Relaxed surfaces of MgZrCl6 (P-31c)

Miller indices refer to the conventional cell with roughly a = 6.5 Å, c = 13.4 Å. A slab's termination, or an adsorbate's site, needn't be the most stable one. Unless it was free, the lattice is the bulk crystal's, which may come from another functional.

A (0001) slab (12 Cl, 2 Mg and 2 Zr atoms), relaxed in r2SCAN+rVV10:
16
Lattice="6.328 0 0 -3.164 5.4802 0 0 0 23.6875" pbc="T T F"
Cl -0.905 1.838 7.484
Cl 2.025 3.777 7.484
Cl -1.12 5.345 7.484
Mg 0 0 8.904
Zr 0 3.653 8.905
Cl 0.918 1.841 10.319
Cl -2.029 3.765 10.319
Cl 1.111 5.355 10.319
Cl 2.053 0.125 13.369
Cl 5.193 1.715 13.369
Cl 2.246 3.64 13.369
Mg 0 0 14.783
Zr 3.164 1.827 14.783
Cl 4.284 0.135 16.203
Cl 1.139 1.703 16.203
Cl 4.069 3.642 16.203
